Relaxed surfaces of V2Cr3Si3 (Ibam)

Miller indices refer to the conventional cell with roughly a = 9.1 Å, b = 9.2 Å, c = 4.7 Å. A slab's termination, or an adsorbate's site, needn't be the most stable one. Unless it was free, the lattice is the bulk crystal's, which may come from another functional.

A (110) slab (24 Cr, 24 Si and 16 V atoms, net moment 1.1 μB), relaxed in r2SCAN with the first 24 atoms held:
64
Lattice="6.9925 0 0 -3.1368 8.8258 0 0 0 27.7374" pbc="T T F"
Cr 2.164 0.747 11.885
V 3.23 3.649 11.903
Cr 0.595 5.159 11.885
V 1.661 8.062 11.903
Si 5.404 4.4 12.772
Si 3.836 8.813 12.772
V 4.948 1.774 12.896
Cr 0.454 2.624 12.865
V 3.379 6.187 12.896
Cr -1.114 7.037 12.865
Si 2.708 2.203 13.869
Si 1.924 4.41 13.869
Si 1.14 6.616 13.869
Si 0.355 8.823 13.869
V 1.241 0.457 14.841
V -0.327 4.87 14.841
Cr 4.191 3.952 14.872
Cr 2.622 8.365 14.872
Si -0.77 2.205 14.965
Si -2.338 6.618 14.965
V 1.391 2.995 15.834
V -0.177 7.408 15.834
Cr 4.049 1.417 15.853
Cr 2.481 5.83 15.853
Si 2.731 2.241 7.242
Si 1.974 4.436 7.257
Si 6.931 0.023 8.223
Cr 4.949 1.768 8.3
V 0.458 2.69 8.289
Si 5.414 4.414 8.289
Cr 3.411 6.14 8.323
V -1.271 7.112 8.297
V 2.117 0.838 9.213
V 0.593 5.235 9.201
Cr 3.255 3.627 9.283
Cr 1.685 8.027 9.303
Si -0.308 7.375 10.522
Cr 4.236 7.75 10.548
Cr -0.39 1.115 10.558
Si 4.13 1.47 10.591
Si 1.284 2.95 10.566
Cr -1.183 3.336 10.56
Cr 5.026 5.517 10.569
Si 2.576 5.871 10.601
Si 2.066 0.738 17.14
Si 0.5 5.13 17.14
Cr 6.584 1.132 17.182
Cr 5.803 3.314 17.174
Si 3.344 3.686 17.171
Cr 5.013 5.538 17.184
Cr 4.236 7.726 17.172
Si 1.781 8.118 17.218
Cr 1.389 2.968 18.446
Cr -0.173 7.354 18.441
V 4.017 1.512 18.515
V 2.446 5.902 18.534
Cr 1.259 0.444 19.428
Cr -0.34 4.813 19.417
V 2.698 8.533 19.442
Si -0.78 2.244 19.461
V 4.147 3.994 19.452
Si -2.339 6.632 19.503
Si 2.652 2.225 20.492
Si 1.865 4.413 20.461

A (110) slab (12 Cr, 12 Si and 8 V atoms, net moment 0.4 μB), relaxed in r2SCAN with the first 12 atoms held:
32
Lattice="4.6833 0 0 2.3417 6.5887 0 0 0 26.7646" pbc="T T F"
Cr 4.705 2.289 11.885
V 2.327 4.265 11.903
Si 2.347 6.566 12.772
Cr 2.363 1.307 12.865
V 4.668 5.256 12.896
Si 1.173 3.289 13.869
Si 3.514 3.289 13.869
V 4.668 1.323 14.841
Cr 2.363 5.272 14.872
Si 2.347 0.013 14.965
V 2.327 2.314 15.834
Cr 4.705 4.29 15.853
Si 3.494 3.338 7.237
Si 5.837 3.344 7.222
Si 4.679 0 8.292
V 2.303 1.311 8.289
Cr 4.701 5.302 8.332
V 4.66 2.31 9.193
Cr 2.351 4.29 9.235
Cr 1.136 0.005 10.562
Si 2.348 2.208 10.56
Si 4.672 4.377 10.603
Cr 5.83 6.582 10.569
Si 4.7 2.172 17.147
Si 2.294 4.39 17.209
Cr 3.507 6.565 17.18
Cr 5.818 6.584 17.185
V 4.596 4.305 18.438
Cr 2.367 2.31 18.474
Cr 4.719 1.274 19.416
Si 2.321 0.01 19.521
V 2.253 5.3 19.455

A (010) slab (18 Cr, 18 Si and 12 V atoms), relaxed in r2SCAN:
48
Lattice="4.6833 0 0 0 9.3247 0 0 0 28.9598" pbc="T T F"
Cr 2.409 0.707 7.429
Cr 0.066 8.618 7.429
Si 0.012 1.657 8.183
Si 2.351 7.668 8.182
V 2.316 2.501 9.147
V 4.654 6.823 9.147
Si 1.149 4.656 9.567
Si 3.49 4.669 9.586
Cr 1.133 0.024 9.837
Cr 3.475 9.301 9.836
V 4.653 2.611 10.5
V 2.308 6.714 10.5
Si 2.35 1.568 11.391
Si 0.005 7.757 11.39
Cr 2.357 3.978 11.85
Cr 0.023 5.346 11.849
Cr 0.022 0.71 12.368
Cr 2.363 8.614 12.368
Si 0.007 3.112 12.931
Si 2.349 6.213 12.931
V 2.325 2.084 13.794
V 4.667 7.24 13.794
Si 1.17 0 14.48
Si 3.512 0 14.48
Cr 1.145 4.662 14.48
Cr 3.487 4.662 14.48
V 4.667 2.084 15.166
V 2.325 7.24 15.166
Si 2.349 3.112 16.029
Si 0.007 6.213 16.029
Cr 2.363 0.711 16.591
Cr 0.022 8.614 16.591
Cr 0.023 3.978 17.111
Cr 2.357 5.347 17.11
Si 0.005 1.568 17.57
Si 2.35 7.757 17.569
V 2.308 2.61 18.46
V 4.653 6.714 18.46
Cr 3.475 0.023 19.124
Cr 1.133 9.301 19.123
Si 1.149 4.669 19.393
Si 3.49 4.656 19.374
V 4.654 2.502 19.813
V 2.316 6.824 19.813
Si 2.351 1.657 20.777
Si 0.012 7.667 20.777
Cr 0.066 0.706 21.531
Cr 2.409 8.618 21.531

A (011) slab (18 Cr, 18 Si and 12 V atoms, net moment 2.3 μB), relaxed in r2SCAN with the first 16 atoms held:
48
Lattice="6.9925 0 0 -0.775 6.9494 0 0 0 26.4813" pbc="T T F"
V 1.41 2.204 11.464
Si 5.41 5.566 11.859
Cr 4.186 3.442 12.13
Cr 5.825 1.045 12.185
Si 1.932 4.528 12.21
Cr 0.59 6.659 12.324
Si 3.351 1.152 12.568
V -0.308 3.742 12.925
V 3.399 6.005 13.556
Si 0.501 1.658 13.951
Cr 2.476 3.11 14.222
Cr 5.041 1.746 14.277
Si 1.148 5.229 14.302
Cr 5.873 6.326 14.416
Si 4.66 4.193 14.66
V 2.456 0.593 15.017
V 2.865 0.887 7.429
Si 3.458 3.225 7.776
Si -0.055 4.211 7.805
Cr -0.358 6.66 7.854
Cr 5.643 2.118 8.101
Cr 2.078 5.301 8.273
Si 4.09 6.755 8.351
V 1.261 2.377 8.756
V 4.923 4.613 9.286
Si 2.03 0.264 9.78
Cr 4.001 1.708 10
Cr 6.569 0.353 10.053
Si 2.746 3.808 10.096
Cr 0.45 4.923 10.289
Si 6.197 2.813 10.513
V 3.242 6.15 10.841
V -0.168 3.613 15.638
Si 4.647 0.019 16.025
Cr 2.613 4.864 16.235
Cr 4.264 2.451 16.396
Si 0.342 5.957 16.409
Cr 6.826 1.1 16.546
Si 1.808 2.539 16.691
V 5.173 5.104 17.161
V 2.619 0.43 17.695
Si 5.989 3.022 18.142
Cr 0.964 4.491 18.252
Cr 5.166 0.712 18.469
Cr 3.444 3.081 18.534
Si 3.184 5.514 18.676
Si -0.392 6.547 18.712
V 1.076 1.953 19.038

A (101) slab (18 Cr, 18 Si and 12 V atoms, net moment 3.3 μB), relaxed in r2SCAN with the first 18 atoms held:
48
Lattice="6.9925 0 0 0.7934 6.9473 0 0 0 26.4925" pbc="T T F"
Cr 5.613 2.179 10.842
Cr 3.727 6.155 11.465
Si 0.804 2.78 11.844
V 6.535 4.892 12.054
Cr 0.401 0.358 12.158
Si 4.284 3.823 12.183
V 2.979 1.718 12.281
Si 4.919 0.213 12.528
Cr 2.018 4.63 12.935
Cr 5.754 2.305 13.558
Si 2.863 6.731 13.937
V 4.817 5.238 14.147
Si 3.5 3.123 14.275
Cr 7.402 6.605 14.251
V 1.26 2.065 14.373
Si 6.978 4.164 14.621
Cr 4.044 0.78 15.027
Cr 2.159 4.756 15.65
Cr 4.425 0.537 7.519
Si 2.26 4.092 7.771
Si 5.826 5.104 7.758
Cr 2.006 1.655 7.889
V 1.019 6.254 7.995
V 4.443 3.104 8.24
Si 6.47 1.66 8.331
Cr 3.551 5.949 8.778
Cr 7.296 3.74 9.325
Si 3.591 1.154 9.806
V 6.399 6.628 9.943
Cr 1.155 1.063 10.047
Si 5.094 4.547 10.062
V 2.843 3.463 10.238
Si 1.549 5.552 10.452
Si 6.224 1.399 15.993
V 4.949 3.498 16.204
Si 2.702 2.408 16.382
Cr 6.647 5.896 16.392
V 1.401 0.335 16.46
Si 4.182 5.774 16.655
Cr 0.493 3.162 17.173
Cr 4.192 0.959 17.734
V 3.398 3.835 18.194
Si 1.338 5.257 18.152
V 6.803 0.654 18.389
Cr 5.791 5.209 18.527
Si 1.959 1.831 18.682
Si 5.505 2.769 18.677
Cr 3.284 6.428 18.958

A (001) slab (30 Cr, 30 Si and 20 V atoms), relaxed in r2SCAN with the first 32 atoms held:
80
Lattice="9.3247 0 0 0 9.311 0 0 0 25.1143" pbc="T T F"
Cr 0 0 10.782
Si 4.662 0 10.809
Si 0 4.655 10.809
Cr 4.662 4.655 10.782
V 2.583 0.701 11.963
Si 7.755 1.539 11.984
Cr 5.356 2.111 12
Cr 0.694 2.544 12
Si 3.093 3.116 11.984
V 7.246 3.954 11.963
V 2.079 5.357 11.963
Si 6.232 6.195 11.984
Cr 8.631 6.767 12
Cr 3.968 7.2 12
Si 1.569 7.772 11.984
V 6.741 8.61 11.963
Cr 0 0 13.124
Cr 4.662 4.655 13.124
Si 4.662 0 13.151
Si 0 4.655 13.151
V 6.741 0.701 14.305
Si 1.569 1.539 14.326
Cr 3.968 2.111 14.341
Cr 8.631 2.544 14.341
Si 6.232 3.116 14.326
V 2.079 3.954 14.305
V 7.246 5.357 14.305
Si 3.093 6.195 14.326
Cr 0.694 6.767 14.341
Cr 5.356 7.2 14.341
Si 7.755 7.772 14.326
V 2.583 8.61 14.305
Si 7.775 1.543 7.237
Si 3.113 3.112 7.237
Si 6.212 6.198 7.237
Si 1.55 7.768 7.237
V 2.606 0.696 7.445
V 7.269 3.96 7.445
V 2.056 5.351 7.445
V 6.718 8.615 7.445
Cr 5.373 2.146 7.502
Cr 0.711 2.51 7.502
Cr 8.613 6.801 7.502
Cr 3.951 7.165 7.502
Cr 0 0 8.3
Cr 4.662 4.655 8.3
Si 4.662 0 8.395
Si 0 4.655 8.395
V 6.738 0.701 9.635
V 2.076 3.954 9.635
V 7.249 5.357 9.635
V 2.587 8.61 9.635
Si 1.536 1.52 9.688
Cr 3.936 2.08 9.654
Cr 8.598 2.576 9.654
Si 6.199 3.136 9.688
Si 3.126 6.175 9.688
Cr 0.726 6.735 9.654
Cr 5.389 7.231 9.654
Si 7.788 7.791 9.688
Cr 0 0 15.527
Si 4.662 0 15.505
Si 0 4.655 15.505
Cr 4.662 4.655 15.526
V 2.598 0.648 16.579
Si 7.719 1.593 16.629
Si 3.057 3.063 16.629
V 7.26 4.008 16.579
V 2.065 5.303 16.579
Si 6.268 6.248 16.629
Si 1.605 7.718 16.629
V 6.727 8.663 16.579
Cr 5.346 2.079 16.664
Cr 0.683 2.577 16.664
Cr 8.641 6.734 16.664
Cr 3.979 7.232 16.664
Cr 0 0 17.882
Si 4.662 0 17.879
Si 0 4.655 17.879
Cr 4.662 4.655 17.883

A (231) slab (30 Cr, 30 Si and 20 V atoms), relaxed in r2SCAN with the first 30 atoms held:
80
Lattice="6.9925 0 0 -3.0806 12.8528 0 0 0 25.1132" pbc="T T F"
Cr 4.843 0.004 10.689
Si 5.707 2.541 10.655
V -0.626 5.126 10.673
Cr 1.168 2.821 10.845
V 1.092 7.245 10.782
Si -0.363 9.27 10.858
Si 3.935 11.724 11.047
Si 3.117 8.716 11.804
V 2.035 0.309 12.049
Cr 1.952 4.715 11.976
Si 0.421 11.164 11.989
V 3.753 2.427 12.158
Si 4.426 5.046 12.196
Cr -1.692 7.609 12.177
Cr 6.552 1.113 12.493
Cr -1.833 10.288 12.635
Si 0.283 6.33 12.917
V 0.942 8.915 12.935
Cr -0.581 3.793 12.951
V 2.66 11.033 13.044
Si 4.286 0.206 13.12
Cr 2.736 6.61 13.107
Si 1.592 2.66 13.309
Si -2.307 12.505 14.067
Cr 3.52 8.504 14.238
Si 5.07 2.1 14.251
V 3.603 4.098 14.311
V 5.321 6.216 14.42
Cr -0.123 11.398 14.439
Si -0.998 8.835 14.458
Si 0.13 1.351 7.328
Si 4.222 3.444 7.288
Cr 2.685 9.921 7.346
Si -1.798 10.439 7.526
V 2.835 5.573 7.564
V 4.685 7.903 7.699
Cr 2.14 0.087 7.782
Cr 0.384 6.482 8.058
Cr 2.06 2.757 8.22
Si 5.131 5.477 8.267
Si 1.104 11.675 8.317
V 4.842 1.345 8.423
V -0.455 3.448 8.536
Cr 0.152 9.17 8.461
Cr 3.504 11.958 8.501
Si 2.358 7.917 8.668
Si 1.567 4.904 9.538
Si -1.161 7.348 9.741
Cr 0.403 0.927 9.754
V 4.372 9.378 9.763
Cr 3.818 3.858 9.864
V -0.876 11.483 9.871
Si 2.892 1.286 9.967
Cr 1.9 10.167 10.231
Cr 3.589 6.481 10.299
Cr 1.13 4.923 14.845
Cr 2.815 1.239 14.933
Si 1.806 10.073 15.158
V 2.487 12.693 15.217
V 0.325 1.962 15.33
Cr 0.893 7.564 15.278
Cr 4.293 10.397 15.307
Si 5.87 4.017 15.369
Si 3.132 6.487 15.572
Si 2.349 3.451 16.435
V -1.874 7.871 16.522
Cr -1.95 12.239 16.565
Cr 4.615 2.243 16.662
V -0.17 9.994 16.685
Si -0.436 5.895 16.841
Si 0.498 12.524 16.838
Cr 2.656 8.667 16.945
Cr 4.318 4.904 17.036
Cr 2.554 11.31 17.35
V 0.042 3.461 17.391
Si 6.477 0.919 17.548
V 1.861 5.777 17.53
Cr 1.957 1.418 17.73
Si 0.46 7.914 17.82
Si -2.364 9.996 17.758

A (121) slab (24 Cr, 24 Si and 16 V atoms, net moment 0.4 μB), relaxed in r2SCAN with the first 22 atoms held:
64
Lattice="6.9925 0 0 2.3434 9.3419 0 0 0 27.0028" pbc="T T F"
V 6.366 4.607 11.538
Cr 3.591 6.012 11.579
V 4.378 8.942 11.706
V 8.085 6.636 12.156
Cr 6.552 0.273 12.332
V 3.753 1.629 12.325
Cr 1.952 3.893 12.702
Si 6.629 8.583 12.721
Si 4.426 4.161 12.996
Cr 6.411 2.762 13.425
Si 1.592 1.577 13.498
Si 3.117 7.816 13.505
Cr 5.301 6.652 13.598
Si 7.276 5.232 14.007
Si 5.07 0.805 14.277
Cr 2.736 5.458 14.259
V 7.935 7.736 14.65
Cr 5.159 9.141 14.691
V 3.603 2.729 14.819
V 0.317 0.423 15.269
Cr 1.128 3.401 15.444
V 5.321 4.758 15.437
Si 7.14 1.743 7.334
Cr 2.25 0.547 7.562
Si 4.201 3.824 7.844
Si 6.558 8.42 7.865
Cr 9.001 8.572 7.898
V 4.872 1.516 8.429
Cr 2.049 2.908 8.591
V 2.848 5.89 8.572
V 6.535 3.462 9.047
V 4.574 7.879 9.239
Si 5.128 5.467 9.318
Cr 7.361 6.573 9.294
Cr 0.411 0.761 9.602
Si 2.92 1.074 9.947
Si 1.577 4.698 10.36
Si 2.374 7.792 10.357
Cr 7.21 8.996 10.355
Cr 3.815 3.567 10.465
Si 5.718 2.105 10.902
Cr 1.186 2.337 11.155
Si 5.827 6.997 11.169
Si 5.873 2.386 15.824
Cr 3.531 7.017 15.81
Si 5.992 7.283 16.09
Si 2.327 1.596 16.622
Si 3.13 4.702 16.642
Cr 7.899 5.863 16.586
Cr 4.523 0.402 16.65
Si 8.804 8.305 17.08
Cr 4.297 8.608 17.347
Si 6.578 3.895 17.645
V 7.113 1.456 17.726
Cr 4.344 2.825 17.698
V 5.131 5.866 17.879
V 1.861 3.445 18.398
Cr 2.658 6.5 18.485
V 6.792 7.829 18.561
Cr 2.656 0.774 19.046
Si 5.102 0.904 19.111
Si 7.463 5.527 19.148
Cr 2.478 8.902 19.502
Si 4.611 7.606 19.63

A (211) slab (24 Cr, 24 Si and 16 V atoms, net moment 2.8 μB), relaxed in r2SCAN with the first 22 atoms held:
64
Lattice="6.9925 0 0 -2.3617 9.3372 0 0 0 27.0276" pbc="T T F"
V 3.389 6.002 11.54
Cr 0.581 4.609 11.58
Cr 2.608 8.988 11.725
Cr -1.128 6.631 12.21
V 0.476 0.231 12.346
Cr 3.26 1.673 12.355
Cr 5.041 3.891 12.714
Si 0.354 8.578 12.733
Si 2.567 4.187 12.98
V 0.626 2.73 13.434
Si 5.444 1.585 13.52
Si 3.832 7.803 13.508
V 1.671 6.63 13.566
Si -0.283 5.202 14.047
Si 1.932 0.805 14.29
Cr 4.256 5.455 14.271
Cr -0.987 7.736 14.694
V 1.821 9.129 14.654
Cr 3.401 2.778 14.838
Cr 6.657 0.421 15.324
V 5.9 3.358 15.46
Cr 1.692 4.8 15.469
Si -0.052 1.786 7.358
V 4.77 0.551 7.475
Si 2.774 3.869 7.872
Si 0.373 8.455 7.875
Cr -2.066 8.607 7.932
Cr 2.152 1.561 8.457
V 4.995 2.943 8.494
Cr 4.155 5.934 8.657
Cr 0.45 3.527 9.141
Cr 2.389 7.976 9.22
V -0.351 6.575 9.277
Si 1.868 5.493 9.38
Cr 6.604 0.801 9.618
Si 4.112 1.138 9.894
Si 5.412 4.689 10.378
Si 4.626 7.829 10.368
V -0.17 8.972 10.382
V 3.218 3.578 10.457
Si 1.288 2.094 10.95
Cr 5.829 2.35 11.183
Si 1.145 7.014 11.168
Si 1.144 2.371 15.848
Cr 3.476 7.009 15.823
Si 1.013 7.296 16.075
V -0.925 5.774 16.535
V 2.485 0.401 16.632
Si 4.647 1.565 16.642
Si 3.85 4.686 16.639
Si -1.807 8.26 17.096
Cr 2.707 8.581 17.397
V 2.645 2.765 17.739
Si 0.453 3.895 17.655
Cr -0.119 1.483 17.818
Cr 1.817 5.895 17.924
Cr 5.149 3.514 18.329
V 4.319 6.409 18.47
Cr 0.128 7.817 18.551
Cr 4.288 0.756 19.066
Si 1.859 0.916 19.141
Si -0.489 5.509 19.147
V 4.492 8.792 19.464
Si 2.374 7.595 19.678

A (411) slab (36 Cr, 36 Si and 24 V atoms, net moment 1.2 μB), relaxed in r2SCAN with the first 32 atoms held:
96
Lattice="9.6313 0 0 1.0846 10.3659 0 0 0 26.0313" pbc="T T F"
V 3.715 8.396 11.353
Cr 7.088 1.841 11.484
Si 7.61 7.039 11.496
Si 1.096 8.985 11.678
V 1.221 4.475 11.931
Cr 5.386 5.913 11.869
Cr 4.634 0.363 11.964
Si 2.999 2.488 11.99
Si 9.423 2.465 12.023
V 1.6 0.456 12.064
Cr 7.766 4.606 12.063
Cr 8.098 9.422 12.158
Si 2.779 6.334 12.335
Cr 5.38 3.078 12.502
Si 5.902 8.276 12.514
V 9.822 6.901 12.642
V 8.846 0.503 13.389
Cr 3.672 4.315 13.52
Si 4.194 9.512 13.532
Si 6.227 1.092 13.714
Cr 1.97 8.387 13.905
Cr 1.218 2.836 14
Si 9.215 4.961 14.027
V 7.436 6.949 13.967
V 7.816 2.929 14.101
Si 6.007 4.938 14.059
Cr 4.35 7.08 14.099
Cr 3.598 1.529 14.194
Si 8.995 8.807 14.372
Cr 1.964 5.552 14.538
Si 1.402 0.383 14.55
V 6.406 9.374 14.679
Si 4.859 1.995 7.261
Cr 5.431 6.887 7.325
V 0.433 3.55 7.467
Si 7.702 4.336 7.534
Cr 2.477 0.959 7.84
Si 1.348 7.99 7.824
Cr 2.758 5.877 7.874
Si 7.542 7.942 7.895
Si 2.997 3.363 8.029
V 9.161 9.71 8.024
Cr 6.007 10.029 8.028
V 9.422 6.083 8.105
Cr 5.23 4.388 8.169
Si 9.515 1.342 8.259
Cr 3.76 8.438 8.375
V 7.058 2.038 8.483
Si 1.38 4.586 9.435
V 7.136 5.955 9.388
Cr 1.965 9.73 9.414
Si 4.515 6.474 9.624
Cr 8.807 3.478 9.755
Si 6.436 0.072 9.919
V 4.592 2.035 9.854
Cr 9.104 8.275 9.892
Cr 1.594 2.136 10.007
Si 4.287 10.342 9.985
Cr 1.894 6.964 10.132
V 6.109 8.358 10.055
Si 6.218 3.832 10.308
Cr 8.801 0.611 10.494
V 3.6 4.359 10.536
Si 9.325 5.819 10.512
Si 9.316 1.603 15.544
V 5.455 3.033 15.49
Cr 9.867 6.792 15.56
Si 2.785 3.57 15.742
Cr 7.088 0.479 15.914
V 4.032 9.401 15.987
Cr 7.394 5.311 16.058
Si 2.577 7.357 16.105
Si 5.805 7.429 16.068
V 4.438 5.343 16.159
Cr 10.604 9.543 16.162
Cr 9.786 3.966 16.294
Si 4.501 0.941 16.411
Si 7.628 2.82 16.614
Cr 8.143 8.052 16.564
V 1.911 1.42 16.708
V 1.987 5.363 17.525
Cr 6.375 9.29 17.591
Si 9.068 6.091 17.806
V 9.244 1.305 17.934
Cr 3.798 3.073 17.88
Si 6.034 4.107 17.989
Cr 4 7.718 18.03
V 0.948 7.999 17.986
Si 2.518 9.8 18.127
Cr 6.197 1.601 18.197
Si 8.704 9.791 18.217
Cr 6.443 6.56 18.296
Si 1.318 3.108 18.485
V 8.604 3.856 18.561
Cr 3.615 0.357 18.665
Si 4.136 5.42 18.794

A (310) slab (24 Cr, 24 Si and 16 V atoms, net moment 2.4 μB), relaxed in r2SCAN with the first 25 atoms held:
64
Lattice="4.6833 0 0 2.3417 14.7241 0 0 0 26.2247" pbc="T T F"
V 2.327 7.376 11.096
Si 2.347 4.929 11.348
Si 2.347 9.828 11.377
Si 1.173 1.476 11.85
Si 3.514 1.476 11.85
Cr 2.363 13.978 11.84
Cr 4.705 3.698 11.86
Si 4.689 7.849 12.323
Si 4.689 12.748 12.352
V 4.668 10.301 12.604
V 2.327 11.632 13.048
Cr 2.363 3.259 13.177
Cr 1.145 5.892 13.324
Cr 3.487 5.892 13.324
Cr 2.363 8.525 13.472
V 2.327 0.153 13.6
V 4.668 1.483 14.044
Si 4.689 3.935 14.325
Si 2.347 13.761 14.296
Cr 4.705 8.086 14.788
Si 3.514 10.308 14.798
Si 5.856 10.308 14.798
Cr 4.705 12.53 14.808
Si 2.347 1.957 15.271
Si 2.347 6.855 15.3
Cr 0.051 0.251 7.331
Cr 3.523 3.061 7.432
Cr 1.181 3.009 7.512
Cr 4.768 5.551 7.597
V 2.269 11.79 7.832
Si 2.384 0.975 8.193
Si 4.673 10.713 8.324
V 4.61 13.216 8.291
Si 1.201 7.484 8.726
Si 3.531 7.48 8.71
Cr 2.394 5.255 8.919
Cr 2.371 9.632 8.984
Si 2.306 13.663 9.372
Si 4.681 3.944 9.454
V 4.642 1.428 9.64
V 2.323 2.775 10.099
Cr 4.702 9.121 10.249
Cr 5.829 11.74 10.385
Cr 3.52 11.752 10.384
Cr 4.69 14.43 10.439
V 4.669 6.122 10.634
V 2.306 4.399 15.592
V 4.655 5.717 16.074
Cr 2.365 12.102 16.123
Cr 3.501 0.007 16.247
Cr 1.141 0.02 16.263
Cr 4.697 2.635 16.426
V 2.348 8.972 16.56
V 4.696 10.379 17.014
Si 4.675 7.916 17.296
Si 4.619 12.806 17.273
Cr 2.343 2.137 17.676
Cr 2.329 6.546 17.67
Si 1.171 4.336 17.915
Si 3.481 4.321 17.906
Si 2.343 10.687 18.225
Si 4.626 0.978 18.327
V 2.224 13.131 18.285
V 2.236 0.02 18.768

A (130) slab (24 Cr, 24 Si and 16 V atoms, net moment 0.8 μB), relaxed in r2SCAN with the first 28 atoms held:
64
Lattice="4.6833 0 0 2.3417 14.7415 0 0 0 28.6611" pbc="T T F"
Si 4.689 3.919 11.893
Si 2.347 13.739 11.869
Cr 4.705 1.462 12.108
Cr 2.363 0.145 12.547
V 2.327 8.566 12.708
Cr 1.145 5.894 12.858
Cr 3.487 5.894 12.858
V 2.327 3.221 13.008
Cr 2.363 11.643 13.17
Cr 4.705 10.326 13.608
Si 4.689 7.869 13.823
Si 4.689 12.791 13.847
Si 1.173 1.47 14.331
Si 3.514 1.47 14.331
V 4.668 3.664 14.339
V 2.327 14.017 14.322
Si 2.347 4.891 14.814
Si 2.347 9.813 14.838
Cr 2.363 7.356 15.053
Cr 4.705 6.039 15.492
V 4.668 14.46 15.653
Cr 3.487 11.788 15.803
Cr 5.828 11.788 15.803
V 4.668 9.115 15.953
Cr 2.363 2.795 16.114
Cr 4.705 1.479 16.553
Si 4.689 3.943 16.792
Si 2.347 13.763 16.768
Cr 4.753 14.736 7.432
Si 4.688 1.143 7.789
Cr 2.417 13.375 7.86
V 2.28 2.227 8.461
Si 4.703 12.683 8.86
V 4.606 2.63 9.801
Cr 1.127 0.017 9.894
Cr 3.478 0.015 9.912
V 2.318 12.141 10.05
Cr 4.737 5.738 10.273
Cr 2.376 4.391 10.65
Si 2.35 6.897 10.795
Si 2.306 1.979 10.866
Si 3.495 10.244 11.204
Si 5.838 10.255 11.204
V 4.657 8.048 11.415
V 4.655 12.487 11.373
V 2.313 5.196 17.288
V 2.316 9.65 17.254
Si 3.496 7.429 17.45
Si 5.839 7.445 17.455
Si 2.352 0.937 17.763
Si 4.691 10.771 17.825
Cr 4.7 13.241 18.006
Cr 2.364 11.92 18.367
V 4.662 5.538 18.604
Cr 3.47 2.915 18.744
Cr 1.125 2.89 18.75
V 4.663 0.203 18.945
Si 2.361 4.993 19.792
V 2.319 0.647 20.181
Si 3.507 13.117 20.221
Si 5.842 13.132 20.217
Si 4.707 1.825 20.839
Cr 4.761 4.313 20.796
Cr 2.42 2.951 21.228

A (031) slab (24 Cr, 24 Si and 16 V atoms, net moment 3.9 μB), relaxed in r2SCAN with the first 24 atoms held:
64
Lattice="9.3247 0 0 -4.6623 8.4276 0 0 0 24.7699" pbc="T T F"
Cr 3.968 7.899 10.799
V 7.246 2.172 10.898
Si 0 3.549 10.969
Cr 4.662 3.526 10.954
V -2.079 4.899 11.022
Cr -0.694 7.66 11.161
Si 3.093 1.726 11.608
Si -3.093 7.331 11.629
Cr 0.694 1.423 12.093
V 2.079 4.124 12.191
Cr 4.662 5.478 12.248
Si 0 5.501 12.263
V 2.079 6.851 12.316
Cr 5.356 1.184 12.454
Si 7.755 0.855 12.922
Si 6.232 3.678 12.901
Cr -0.694 3.375 13.387
V -2.079 6.076 13.485
Cr 4.662 7.43 13.541
V 2.583 0.375 13.609
Si 0 7.453 13.556
Cr 3.968 3.136 13.748
Si 1.569 2.807 14.216
Si 3.093 5.63 14.195
Cr 0.818 1.997 7.372
Si 1.515 4.525 7.717
Si 3.21 1.689 7.766
Si 4.669 8.028 8.133
Cr 0.03 7.967 8.288
Cr 3.878 4.071 8.367
V 2.612 6.698 8.364
V 7.25 1.147 8.503
Cr -0.677 3.744 8.654
Si 6.202 3.549 8.966
Si -1.569 6.231 8.993
V 2.108 0.164 9.503
Cr 5.352 6.013 9.52
Cr 4.679 1.572 9.635
Si 0.038 1.529 9.654
V 2.066 2.992 9.753
Cr 0.712 5.719 9.874
Si 1.581 8.188 10.272
Si 3.104 5.423 10.38
Cr 0.722 5.317 14.65
Si 4.656 0.988 14.85
V 2.079 8.011 14.789
Cr 0.02 0.959 14.86
V 6.739 2.313 14.935
Cr 5.359 4.962 15.09
Si -1.567 4.741 15.488
Si -3.13 7.476 15.471
Cr -0.729 7.275 15.877
V 2.524 1.395 16.011
Cr 0.013 2.978 16.195
V 2.54 4.316 16.248
Cr 3.946 6.955 16.32
Si 4.527 2.877 16.456
Si 7.907 0.997 16.838
Si 1.532 6.601 16.818
Cr 5.468 0.673 17.134
V 6.8 3.356 17.256
V -2.478 6.119 17.431
Cr -0.118 4.962 17.529
Si 4.713 4.97 17.615

A (301) slab (24 Cr, 24 Si and 16 V atoms, net moment 0.7 μB), relaxed in r2SCAN with the first 24 atoms held:
64
Lattice="9.311 0 0 4.6555 8.4314 0 0 0 24.7583" pbc="T T F"
Si 3.116 3.451 10.565
Si 10.85 6.244 10.591
V 3.954 5.945 11.004
Cr 7.2 0.261 11.165
Cr 4.655 1.581 11.208
Si 9.311 1.604 11.223
Cr 7.2 2.98 11.303
V 8.61 5.666 11.424
Si 6.195 5.402 11.86
Si 7.772 8.195 11.886
V 5.357 7.896 12.299
Cr 2.111 2.212 12.46
Cr 4.655 3.532 12.503
Si 9.311 3.555 12.518
Cr 11.422 4.931 12.598
V 10.012 7.617 12.719
Si 6.195 1.715 13.18
Si 12.427 7.353 13.155
V 8.61 1.416 13.594
Cr 7.2 4.163 13.754
Cr 4.655 5.483 13.798
Si 9.311 5.506 13.813
Cr 7.2 6.882 13.893
V 3.954 1.137 14.014
Si 4.583 4.151 7.138
Cr 9.151 4.062 7.229
Cr 6.756 3.038 7.377
Cr 6.786 5.731 7.488
V 0.844 0.075 7.701
Si 7.902 8.038 7.933
Si 1.533 2.508 7.963
Si 4.525 6.24 8.275
V 3.904 2.066 8.401
Cr 11.859 4.791 8.578
Cr 9.331 6.053 8.587
Cr 11.83 7.692 8.739
V 8.621 1.773 8.922
Si 6.17 1.605 9.308
Si 7.761 4.318 9.323
V 5.312 4.058 9.691
Cr 6.739 6.727 9.878
Si 4.66 8.06 9.925
Cr 9.34 8.08 9.878
Cr 2.103 1.042 9.969
V 10.007 3.71 10.158
Si 3.109 3.653 14.436
Si 1.54 0.868 14.473
V 9.968 3.349 14.87
Cr 11.379 6.069 15.113
Cr 4.662 7.474 15.095
Cr 6.743 0.449 15.238
Si 9.311 7.471 15.159
V 5.311 3.02 15.305
Si 7.718 2.748 15.689
Si 6.153 5.499 15.81
V 8.618 5.186 16.076
Cr 2.708 2.272 16.365
Cr 7.213 7.931 16.389
Cr 9.394 1.11 16.489
V 3.777 5.068 16.467
Si 4.74 0.924 16.689
Si 10.765 4.363 17.07
Si 12.586 7.505 17.059
V 10.311 6.802 17.265
